Relaxed structures: amorphous Ge29Te47S24

A learned potential made each cell by melting and quenching, and DFT then relaxed it at 0 K.

A cell of the glass, with its volume free (29 Ge, 24 S and 47 Te atoms), relaxed in r2SCAN+rVV10:
100
Lattice="14.7183 0 0 0 14.7183 0 0 0 14.7183" pbc="T T T"
Te 13.704 1.101 0.123
Ge 14.377 6.701 0.096
Te 7.536 10.634 0.069
S 4.204 1.511 0.255
Te 1.431 8.645 0.308
Te 4.04 5.434 0.759
Te 14.065 10.362 0.931
Te 11.367 13.058 0.923
Ge 5.317 14.343 1.128
Ge 5.276 3.217 1.162
Te 10.68 2.739 1.276
Ge 9.631 0.309 1.405
Te 6.184 8.91 1.985
S 13.264 6.575 2.096
Te 10.16 8.947 2.201
Ge 12.703 8.685 2.475
Ge 1.006 14.168 2.525
Te 8.331 5.541 2.577
Te 2.085 4.944 2.687
Te 4.151 11.275 2.727
Ge 10.239 11.499 2.702
Te 14.565 1.751 2.79
Te 7.783 12.324 3.104
Te 3.392 14.024 3.425
Ge 0.809 10.657 3.469
Te 5.53 2.481 3.661
Te 8.918 0.024 3.908
S 14.574 12.783 3.872
Te 11.109 2.786 3.997
Te 2.882 7.296 3.979
Te 6.625 6.981 4.203
Ge 12.277 13.773 4.384
S 11.439 11.604 4.582
Ge 9.528 4.785 4.786
Te 13.538 9.258 4.953
Ge 6.029 4.57 5.146
Ge 0.669 7.368 5.327
Te 14.612 4.883 5.356
Ge 4.177 11.083 5.36
Te 11.222 6.435 5.756
Te 8.736 9.542 5.928
Te 1.598 1.433 6.122
S 1.988 11.132 6.06
S 5.105 12.976 6.141
S 4.885 9.145 6.189
S 7.938 4.184 6.308
Ge 1.909 3.92 6.749
Ge 4.323 4.471 6.964
Te 9.092 12.679 6.961
Te 12.95 13.632 7.023
Te 13.519 1.592 7.172
Te 8.638 0.767 7.329
Ge 6.689 9.806 7.421
S 1.14 7.631 7.5
Ge 6.633 12.221 7.619
Ge 9.806 7.817 7.779
Ge 1.72 9.754 7.833
S 11.358 9.512 8.159
S 4.423 6.273 8.309
Te 5.048 2.385 8.382
S 14.532 10.579 8.658
Te 10.91 1.27 8.821
S 1.335 4.228 8.932
Te 10.792 4.019 9.057
S 3.466 9.991 9.205
Te 1.736 13.929 9.264
Te 6.916 8.724 9.747
Ge 2.86 5.628 9.788
S 12.196 6.787 9.883
Te 5.94 13.163 9.894
Ge 12.365 9.093 10.121
Ge 0.514 11.893 10.343
Ge 5.616 3.566 10.611
S 1.551 7.201 10.782
S 7.282 5.051 10.943
Ge 6.948 11.042 10.973
Ge 2.686 9.112 11.123
Ge 9.336 4.159 11.206
Te 9.357 11.918 11.207
Te 1.397 0.722 11.486
Te 13.336 0.694 11.511
S 3.897 4.69 11.537
Te 13.049 12.613 11.588
S 5.771 1.663 11.77
Te 14.025 4.107 11.841
Ge 12.275 6.01 11.955
S 1.247 10.577 12.027
S 9.378 2.159 12.195
Te 10.582 9.708 12.402
S 10.189 5.597 12.719
Te 4.473 8.56 12.919
Ge 5.568 10.951 13.064
Ge 7.401 2.004 13.248
S 12.944 7.645 13.32
Te 8.302 8.383 13.291
Te 4.012 12.887 13.827
Te 7.884 14.381 14.22
Te 0.012 4.1 14.54
S 7.185 3.674 14.694
Te 0.949 13.757 14.683

A cell of the glass, with its volume free (29 Ge, 24 S and 47 Te atoms), relaxed in r2SCAN+rVV10:
100
Lattice="14.8249 0 0 0 14.8249 0 0 0 14.8249" pbc="T T T"
Ge 8.855 7.381 0.009
Te 13.185 7.926 0.05
Te 14.578 10.305 0.162
Te 9.264 11.515 0.201
Ge 0.616 6.58 0.264
Te 12.542 13.903 0.575
Te 0.215 0.259 0.706
Te 6.618 8.19 1.074
S 11.964 5.069 1.353
Ge 7.408 10.566 1.753
Ge 10.298 6.531 1.853
S 8.592 3.351 1.967
Te 13.147 11.703 2.153
Te 5.203 11.946 2.163
S 5.536 1.234 2.279
Te 1.68 5.713 2.489
Te 14.796 2.206 2.635
Te 3.425 7.748 2.799
S 11.248 8.408 2.772
Te 8.953 14.129 2.796
S 2.928 14.021 3.131
Ge 6.377 14.11 3.087
Ge 9.002 1.81 3.569
Te 8.901 5.16 3.574
Te 14.565 9.061 3.561
S 5.212 4.612 3.681
Te 2.175 10.185 4.002
Ge 5.585 2.454 4.186
Ge 14.714 0.306 4.429
Te 8.155 10.628 4.365
Ge 1.256 12.937 4.377
Te 11.295 2.273 4.674
Ge 10.248 9.036 4.664
Te 12.187 14.482 4.657
Te 6.35 8.344 4.843
Ge 3.822 14.56 5.109
S 7.57 2.279 5.247
S 5.965 13.913 5.27
S 3.84 1.944 5.485
S 11.589 10.438 5.757
Te 5.252 5.639 5.939
S 9.754 7.232 5.891
Ge 13.528 9.295 5.933
S 13.307 7.061 6.11
Te 14.349 3.747 6.282
Te 2.378 5.231 6.278
S 2.373 13.497 6.424
Te 0.728 1.255 6.757
Ge 6.26 9.332 7.241
S 5.083 11.206 7.212
Te 0.321 10.618 7.448
Te 11.015 4.512 7.897
Te 10.808 0.611 7.965
Ge 9.472 8.054 7.965
Ge 12.478 6.644 8.137
S 8.277 9.905 8.125
Te 7.874 0.218 8.219
S 5.087 7.734 8.287
Te 4.9 14.77 8.718
Te 2.527 4.189 8.917
Ge 14.733 4.208 8.859
S 8.523 6.364 9.041
S 11.437 8.425 8.991
S 11.452 11.591 9.23
Ge 5.051 12.253 9.237
S 14.156 6.295 9.544
Ge 13.686 11.3 9.523
Ge 11.61 13.785 9.673
Ge 6.569 7.078 9.847
Te 14.191 13.813 10.098
Te 5.836 4.651 10.327
Ge 11.314 3.921 10.423
Te 2.84 11.443 10.357
S 6.906 11.844 10.436
Te 13.583 2.614 10.631
Ge 7.595 14.013 10.583
S 9.409 2.779 10.769
Ge 4.516 2.014 11.084
S 14.297 10.089 11.264
Te 2.308 6.629 11.534
Te 2.142 0.988 11.776
Te 10.005 13.749 11.873
Te 6.113 8.443 11.978
Ge 6.06 0.358 12.181
Te 11.178 5.986 12.158
Ge 4.767 6.179 12.186
Ge 2.801 13.274 12.222
Ge 9.723 1.501 12.568
Ge 13.86 11.964 12.711
Te 9.912 9.32 13.42
Te 8.227 5.244 13.46
Te 3.775 2.788 13.647
S 1.208 12.561 13.595
Te 4.966 13.329 13.629
Te 11.96 1.938 13.785
Te 0.123 4.348 13.839
Te 2.329 8.173 13.832
Te 7.606 1.453 14.013
Ge 12.36 4.539 14.019
Te 5.436 5.094 14.508

A cell of the glass, with its volume free (29 Ge, 24 S and 47 Te atoms), relaxed in r2SCAN+rVV10:
100
Lattice="14.6771 0 0 0 14.6771 0 0 0 14.6771" pbc="T T T"
S 5.476 4.758 0.136
S 14.489 2.582 0.208
S 1.983 5.671 0.172
Ge 9.044 11.579 0.219
S 1.563 9.765 0.479
Ge 3.911 12.839 0.529
Ge 6.21 13.82 0.495
S 10.348 13.271 0.816
Te 14.32 13.415 0.956
S 12.207 10.237 1.73
S 7.801 10.607 1.742
Ge 13.843 1.114 1.831
S 3.259 2.426 1.83
Ge 12.12 12.452 1.885
Ge 2.46 4.579 2.094
Te 11.345 1.69 2.236
Te 12.183 6.252 2.386
Te 9.621 7.03 2.397
Te 3.037 12.617 2.938
Te 7.096 14.358 2.87
Te 4.119 6.475 3.361
Te 6.756 5.472 3.521
Te 0.989 7.471 3.591
Ge 0.429 4.717 3.69
Ge 8.515 11.453 3.808
Te 0.759 1.512 3.883
S 11.82 12.742 4.089
Ge 5.325 12.829 4.075
Ge 11.489 0.291 4.396
Te 9.364 8.777 4.638
S 6.316 10.867 4.593
Te 12.435 4.606 4.781
Te 4.542 2.343 4.879
Te 8.506 2.944 5.054
Te 12.155 9.385 5.338
Ge 3.66 4.776 5.366
Ge 13.579 0.878 5.586
S 1.466 4.497 5.763
Ge 7.285 6.763 5.909
Te 9.531 0.524 6.046
S 4.668 13.688 6.008
Te 0.378 10.135 6.107
Te 9.996 4.931 6.244
Te 5.055 8.39 6.246
Te 1.029 7.381 6.401
Te 13.841 13.196 6.717
Te 6.628 12.553 7.14
S 1.896 0.987 7.349
Te 5.659 2.441 7.362
Te 13.061 2.653 7.393
Te 4.893 5.898 7.442
Te 9.36 11.186 7.74
Ge 11.879 8.61 7.819
Te 13.058 6.347 8.337
Ge 3.463 1.871 8.717
Te 9.402 8.536 8.712
Ge 0.082 10.414 8.746
Ge 0.413 1.868 8.818
Ge 0.677 12.847 8.851
Te 3.295 12.639 8.993
Te 7.505 14.499 9.075
S 12.619 10.143 9.288
Te 8.028 4.461 9.476
Te 1.748 8.596 9.523
Te 1.946 3.838 9.612
Te 9.879 2.32 9.803
Te 5.841 9.033 9.957
Ge 8.776 12.423 10.005
Te 11.198 6.496 10.498
Te 3.719 0.064 10.627
Te 14.531 14.547 10.691
Ge 11.596 0.198 10.817
Te 6.076 3.323 10.996
Ge 11.284 4.017 11.214
S 10.575 12.84 11.299
S 13.491 3.425 11.51
Te 6.933 11.119 11.475
Te 0.131 7.658 11.738
S 3.889 6.354 11.823
S 2.696 10.717 12.098
Ge 5.651 7.733 12.227
Te 13.494 11.4 12.681
S 3.09 2.908 12.769
Te 8.072 6.737 12.82
Ge 0.847 9.803 13.015
S 11.825 0.511 13.145
Ge 7.031 4.404 13.201
Ge 12.837 2.432 13.402
S 9.908 10.058 13.48
Ge 3.658 4.97 13.565
S 7.732 13.03 13.697
Te 10.875 4.31 13.918
S 5.915 1.103 14.065
Te 13.002 7.441 14.19
Ge 12.046 9.829 14.181
Ge 3.432 10.61 14.207
S 2.623 14.39 14.156
Te 8.666 2.672 14.311
Ge 3.762 1.628 14.47
Te 5.507 9.052 14.462

A cell of the glass, with its volume free (29 Ge, 24 S and 47 Te atoms), relaxed in r2SCAN+rVV10:
100
Lattice="14.8111 0 0 0 14.8111 0 0 0 14.8111" pbc="T T T"
Ge 2.909 4.552 0.156
Ge 11.732 6.221 0.217
Te 5.387 6.855 0.326
Te 14.024 0.276 0.82
Te 7.243 0.485 0.928
S 11.029 9.683 0.908
Ge 3.238 8.089 1.301
Te 7.405 10.92 1.37
S 0.976 4.717 1.521
Te 1.496 13.326 1.545
S 10.691 13.299 1.541
Ge 3.777 14.583 1.814
Ge 1.48 6.678 2.42
Ge 11.099 11.34 2.466
Ge 6.979 13.218 2.493
Te 10.473 3.5 2.606
Te 12.232 5.71 2.71
Te 3.944 2.093 2.934
Te 14.298 8.256 2.912
Te 3.81 9.903 3.09
S 4.851 13.253 3.287
Te 7.005 5.353 3.604
Te 8.89 10.356 3.588
Ge 1.172 14.132 4.206
Te 7.579 1.309 4.332
Te 13.923 2.415 4.405
Te 13.319 14.365 4.538
Te 2.741 6.003 4.601
Te 12.54 11.273 4.584
Te 8.464 13.352 4.601
Ge 9.179 4.407 4.691
Ge 4.173 8.13 4.961
Te 1.108 11.491 5.163
Ge 4.929 0.988 5.266
Te 1.662 2.803 5.505
Te 6.551 7.334 5.522
Te 13.952 5.867 6.021
Te 10.046 6.433 6.081
Te 9.045 2.419 6.4
Te 3.663 11.841 6.361
Te 4.965 3.461 6.51
Te 1.66 0.547 7.13
Te 3.955 9.298 7.298
Te 14.432 12.596 7.328
Ge 0.683 4.313 7.505
Te 11.773 4.855 7.475
Te 0.39 8.274 7.496
Te 9.605 10.296 7.596
Te 12.439 8.805 7.82
S 7.64 13.409 8.188
S 14.147 3.05 8.699
Te 11.151 14.452 8.652
Ge 4.87 2.469 8.894
Te 4.334 14.724 8.941
Te 2.144 5.881 8.969
Ge 9.508 12.531 9.038
Te 0.721 10.776 9.175
Te 8.038 8.719 9.276
Ge 12.784 10.909 9.419
Ge 0.819 1.522 9.703
S 6.85 3.137 9.763
Ge 6.501 13.874 10.06
Te 2.906 3.472 10.343
Te 13.355 14.011 10.482
S 11.394 2.747 10.643
S 13.697 5.647 10.734
S 5.613 11.889 10.723
S 10.207 6.008 10.858
Ge 7.411 10.591 10.978
S 9.244 11.893 11.196
S 4.126 8.281 11.421
S 0.802 8.628 11.4
S 6.816 6.289 11.532
Ge 11.857 4.724 11.609
Te 11.826 9.313 11.658
Ge 12.643 1.335 11.852
Ge 7.036 2.542 11.934
Te 7.942 0.088 11.981
Ge 13.735 7.511 11.963
Te 1.404 13.733 12.085
S 14.517 2.471 12.314
Ge 8.739 5.677 12.522
Ge 3.947 1.452 12.663
Ge 2.383 7.804 12.764
Ge 5.838 7.875 12.784
S 8.768 3.499 13.012
S 7.172 9.666 13.022
S 1.907 5.692 13.079
S 5.42 3.101 13.344
Ge 0.67 0.845 13.553
S 12.088 4.367 13.825
Te 11.458 0.776 14.101
Ge 11.175 12.781 14.112
Ge 12.636 9.959 14.162
S 2.416 2.101 14.337
S 2.393 9.316 14.438
Te 5.128 14.142 14.378
Te 9.394 7.221 14.51
S 13.48 11.948 14.458
Te 13.994 7.646 14.603

A cell of the glass, with its volume free (29 Ge, 24 S and 47 Te atoms), relaxed in r2SCAN+rVV10:
100
Lattice="14.7606 0 0 0 14.7606 0 0 0 14.7606" pbc="T T T"
Ge 9.045 0.89 0.189
Ge 6.716 7.524 0.192
S 4.476 7.725 0.186
Te 7.133 4.967 0.328
S 0.503 8.451 0.638
Ge 4.009 9.859 0.705
Te 6.109 11.347 1.007
Ge 13.248 11.864 1.048
Te 5.072 0.191 1.211
S 8.317 13.979 1.483
Te 12.196 14.179 1.45
Te 8.19 8.974 1.738
S 12.036 10.157 1.708
Te 0.443 1.506 1.833
Te 10.039 6.778 1.938
S 0.5 12.001 2.007
Te 9.799 2.563 2.052
Te 13.132 5.17 2.177
Ge 1.007 9.83 2.302
Te 4.313 3.752 2.454
S 3.176 9.895 2.787
Ge 8.816 0.509 3.284
Ge 2.525 2 3.271
Te 3.585 14.351 3.435
Te 13.548 2.809 3.596
S 9.517 11.532 3.645
S 14.574 9.052 4.022
Ge 11.785 10.644 4
Te 2.166 5.978 4.145
Te 12.648 13.735 4.146
Te 11.15 7.819 4.215
Ge 10.076 13.546 4.533
Te 6.902 1.46 4.687
Te 5.856 7.869 4.671
S 6.284 12.201 4.705
S 6.054 5.549 5.271
Ge 1.135 7.972 5.512
Ge 1.738 2.446 5.603
Ge 8.077 10.907 5.583
Ge 3.917 5.235 5.939
Te 9.713 5.985 5.887
S 1.385 0.229 5.997
Ge 6.674 13.976 5.99
S 2.524 9.638 6.164
Te 11.389 1.913 6.355
Te 12.951 5.048 6.395
S 3.769 3.086 6.554
Ge 4.366 8.499 6.742
Te 14.052 12.123 6.714
Te 9.111 13.254 6.942
Te 14.044 7.435 7.331
Te 8.771 3.305 7.631
Te 0.302 3.624 7.551
S 10.582 9.494 7.578
S 3.706 6.595 7.745
Ge 0.128 14.39 7.795
Te 4.942 14.194 7.858
Ge 13.3 1.595 7.984
S 5.333 10.16 7.976
Ge 9.762 7.438 8.1
S 7.547 7.378 8.484
Te 6.322 3.869 8.858
Te 14.447 10.496 8.901
Ge 11.863 10.303 9.276
Ge 5.918 1.335 9.415
Ge 6.642 9.155 9.522
Ge 10.388 3.836 9.692
Te 1.549 13.793 9.825
Te 11.202 6.336 9.939
Te 8.159 0.162 10.047
Te 2.791 9.251 9.997
Te 11.269 12.749 9.985
S 8.148 10.742 10.118
Ge 2.213 1.678 10.179
Te 12.486 2.35 10.364
Te 2.458 4.954 10.752
S 11.64 9.26 11.266
Te 5.098 8.375 11.419
Te 4.45 0.94 11.514
S 9.156 3.885 11.59
Te 1.327 7.593 11.601
Ge 8.804 1.723 11.966
Ge 11.529 11.329 12.145
Te 0.499 1.665 12.315
Ge 8.072 10.52 12.382
Ge 0.816 4.219 12.637
Te 7.99 7.906 12.651
Te 13.326 5.594 12.782
Te 10.856 0.538 13.111
Te 5.18 4.631 13.087
Te 6.225 12.178 13.158
Te 13.807 12.02 13.254
Ge 0.963 9.581 13.474
S 9.827 11.4 13.545
S 7.361 1.658 13.704
S 2.787 10.882 13.914
Te 2.896 0.937 14.395
Te 12.278 3.865 14.64
S 1.578 4.753 14.678
Ge 3.456 3.551 14.752

A cell of the glass, with its volume free (29 Ge, 24 S and 47 Te atoms), relaxed in r2SCAN+rVV10:
100
Lattice="14.5801 0 0 0 14.5801 0 0 0 14.5801" pbc="T T T"
Ge 2.788 6.287 0.127
Ge 7.684 6.503 0.063
Te 0.604 7.794 0.206
S 0.851 1.014 0.29
S 6.228 4.896 0.641
Te 4.848 1.529 0.844
Te 12.246 3.784 0.798
S 11.818 0.404 0.941
Te 9.686 11.446 0.959
Ge 1.902 12.531 1.456
Ge 13.909 0.181 1.634
Te 9.763 6.973 1.631
Te 2.766 10.064 1.756
S 14.244 12.538 1.868
Ge 2.402 1.331 2.027
Te 8.465 0.068 2.273
S 0.934 4.207 2.526
Ge 2.742 5.572 2.533
Ge 13.493 5.594 2.456
Ge 6.196 5.156 2.857
Te 6.324 12.149 2.919
Ge 5.87 0.179 3.083
S 2.624 13.841 3.078
S 12.536 9.385 3.172
Ge 10.788 10.745 3.36
S 7.765 3.686 3.5
S 4.269 4.186 3.492
Te 6.123 7.571 3.833
Te 12.026 3.643 3.858
S 2.397 7.273 3.938
Ge 8.71 7.765 3.873
Te 13.719 1.434 4.04
Te 4.247 10.69 4.053
S 11.25 12.796 4.136
Ge 1.647 2.739 4.351
S 9.12 9.878 4.592
S 1.02 10.372 4.916
Ge 13.576 9.473 5.216
Ge 8.068 4.335 5.607
Te 9.855 6.249 5.726
Ge 1.537 6.385 5.839
S 14.42 13.513 5.949
Te 13.576 7.022 5.987
Ge 12.375 12.622 6.095
S 1.413 4.256 6.283
Te 7.493 13.257 6.456
Ge 1.194 11.868 6.649
Te 3.548 13.152 6.592
Ge 6.232 1.237 6.75
Te 9.001 2.165 6.776
Te 5.834 4.741 6.843
S 12.399 10.513 6.822
Te 2.759 1.219 6.989
Te 5.964 10.298 7.003
Te 12.812 1.866 7.565
Te 2.177 8.074 7.713
Te 11.309 14.142 7.95
Ge 8.507 7.845 8.273
Te 4.796 8.148 8.462
Te 11.65 4.899 8.685
Ge 9.358 3.666 8.95
Te 8.483 12.868 9.026
S 6.041 1.228 9.073
Te 7.315 5.406 9.114
Te 1.54 11.241 9.202
Ge 3.909 1.828 9.3
Ge 6.503 11.196 9.394
S 3.544 4.056 9.593
Te 10.872 7.427 9.609
Te 14.57 1.584 9.685
Te 14.214 9.607 10.297
Te 4.524 12.519 10.435
Te 0.702 6.94 10.49
S 9.082 2.289 10.698
Te 7.406 9.08 10.692
Te 12.595 12.337 10.822
Te 10.037 10.48 11.122
Te 2.662 0.738 11.368
Te 12.638 0.883 11.543
S 5.149 6.306 11.7
Ge 4.187 4.297 11.754
S 5.889 2.899 12.138
Te 3.696 9.721 12.306
Te 12.386 3.669 12.447
Te 9.075 6.085 12.431
Ge 9.737 3.51 12.501
Te 6.323 13.51 12.456
Te 9.849 13.948 12.633
Te 13.644 6.809 12.698
Ge 4.82 1.022 12.841
Te 2.22 4.076 13.432
Ge 4.526 7.606 13.444
Te 13.59 11.897 13.355
Te 10.362 9.328 13.644
S 2.691 12.878 14.007
Ge 8.039 0.603 14.254
S 8.953 2.728 14.42
S 6.448 8.351 14.42
Ge 4.5 11.345 14.359
Ge 11.538 13.101 14.364
